Relaxed crystal structures

BaMnO4 (Pnma), relaxed in r2SCAN:
{"group": "Pnma", "cell": {"a": 9.148, "b": 5.446, "c": 7.312}, "sites": [["Ba", "4c", 0.1846, 0.25, 0.1525], ["Mn", "4c", 0.0547, 0.25, 0.695], ["O", "4c", 0.174, 0.25, 0.5299], ["O", "4c", 0.3853, 0.25, 0.8722], ["O", "8d", 0.0823, 0.0063, 0.8232]]}

BaMnO4 (Pnma), relaxed in HSE06:
{"group": "Pnma", "cell": {"a": 9.078, "b": 5.56, "c": 7.349}, "sites": [["Ba", "4c", 0.1816, 0.25, 0.152], ["Mn", "4c", 0.0574, 0.25, 0.6898], ["O", "4c", 0.1803, 0.25, 0.5319], ["O", "4c", 0.3893, 0.25, 0.8783], ["O", "8d", 0.0828, 0.0122, 0.8173]]}

BaCoO2 (P3121), relaxed in r2SCAN:
{"group": "P3_121", "cell": {"a": 5.843, "c": 6.716}, "sites": [["Ba", "3a", 0.3464, 0, "1/3"], ["Co", "3b", 0.4126, 0, "5/6"], ["O", "6c", 0.1311, 0.7014, 0.9622]]}

BaCoO2 (P3121), relaxed in HSE06:
{"group": "P3_121", "cell": {"a": 5.881, "c": 6.712}, "sites": [["Ba", "3a", 0.3464, 0, "1/3"], ["Co", "3b", 0.4162, 0, "5/6"], ["O", "6c", 0.1251, 0.7008, 0.9582]]}

Ba4Fe4O11 (P1), relaxed in r2SCAN:
{"group": "P1", "cell": {"a": 5.681, "b": 5.725, "c": 27.948, "alpha": 90.65, "beta": 89.91, "gamma": 120.13}, "sites": [["Ba", "1a", 0, 0, 0], ["Ba", "1a", -0.0074, 0.0196, 0.8432], ["Ba", "1a", -0.0003, 1.008, 0.3374], ["Ba", "1a", 0.0021, 0.0031, 0.5053], ["Ba", "1a", 0.3357, 0.6759, 0.2506], ["Ba", "1a", 0.3363, 0.6905, 0.7571], ["Ba", "1a", 0.338, 0.6718, 0.5887], ["Ba", "1a", 0.3416, 0.6787, 0.0925], ["Ba", "1a", 0.6505, 0.3313, 0.4218], ["Ba", "1a", 0.6644, 0.3311, 0.6756], ["Ba", "1a", 0.6708, 0.3406, 0.1724], ["Ba", "1a", 0.6601, 0.3423, 0.9216], ["Fe", "1a", 0.0282, 0.0543, 0.1281], ["Fe", "1a", 0.3013, 0.6551, 0.4712], ["Fe", "1a", 0.3041, 0.6589, 0.3729], ["Fe", "1a", 0.3238, 0.6491, 0.9711], ["Fe", "1a", 0.3218, 0.6924, 0.8749], ["Fe", "1a", 0.647, 0.2926, 0.0418], ["Fe", "1a", 0.6716, 0.3226, 0.5514], ["Fe", "1a", 0.6776, 0.3511, 0.2922], ["Fe", "1a", 0.6538, 0.3604, 0.801], ["Fe", "1a", 0.989, 0.9743, 0.6219], ["Fe", "1a", 0.9915, 0.9903, 0.722], ["Fe", "1a", 1.0059, 1.0132, 0.2208], ["O", "1a", 0.0035, 0.5091, 0.8398], ["O", "1a", 0.1494, 0.8677, 0.1638], ["O", "1a", 0.1739, 0.3433, 0.1736], ["O", "1a", 0.1594, 0.8818, 0.6749], ["O", "1a", 0.1679, 0.3619, 0.932], ["O", "1a", 0.1688, 0.822, 0.916], ["O", "1a", 0.1952, 0.3919, 0.4218], ["O", "1a", 0.1952, 0.8167, 0.4236], ["O", "1a", 0.3294, 0.174, 0.5876], ["O", "1a", 0.326, 0.1882, 0.7521], ["O", "1a", 0.3297, 0.1669, 0.2595], ["O", "1a", 0.3303, 0.17, 0.0875], ["O", "1a", 0.4933, 0.9866, 0.0027], ["O", "1a", 0.4835, 0.5191, 0.8412], ["O", "1a", 0.4895, 0.9817, 0.5033], ["O", "1a", 0.4895, 0.5226, 0.4998], ["O", "1a", 0.5031, 0.024, 0.8351], ["O", "1a", 0.4942, 0.5232, 0.3442], ["O", "1a", 0.4921, 0.9809, 0.3458], ["O", "1a", 0.531, 0.5169, 0.0119], ["O", "1a", 0.6006, 0.8062, 0.9228], ["O", "1a", 0.7168, 0.8655, 0.1623], ["O", "1a", 0.7191, 0.8758, 0.675], ["O", "1a", 0.822, 0.6588, 0.5865], ["O", "1a", 0.8207, 0.1648, 0.2553], ["O", "1a", 0.8296, 0.6699, 0.7593], ["O", "1a", 0.8276, 0.6718, 0.254], ["O", "1a", 0.8498, 0.1794, 0.0869], ["O", "1a", 0.84, 0.1755, 0.5917], ["O", "1a", 0.8619, 0.1861, 0.7502], ["O", "1a", 0.9746, 0.486, 0.5066], ["O", "1a", 0.9753, 0.496, 0.3378], ["O", "1a", 1.0159, 0.524, 0.0094]]}

Ba4Fe4O11 (Cmmm), relaxed in r2SCAN:
{"group": "Cmmm", "cell": {"a": 11.19, "b": 8.03, "c": 5.589}, "sites": [["Ba", "2c", 0.5, 0, 0.5], ["Ba", "2d", 0, 0, 0.5], ["Ba", "4g", 0.2538, 0, 0], ["Fe", "4i", 0, 0.2653, 0], ["Fe", "4f", 0.25, 0.25, 0.5], ["O", "2b", 0.5, 0, 0], ["O", "4h", 0.2558, 0, 0.5], ["O", "16r", 0.3825, 0.2622, 0.2342]]}
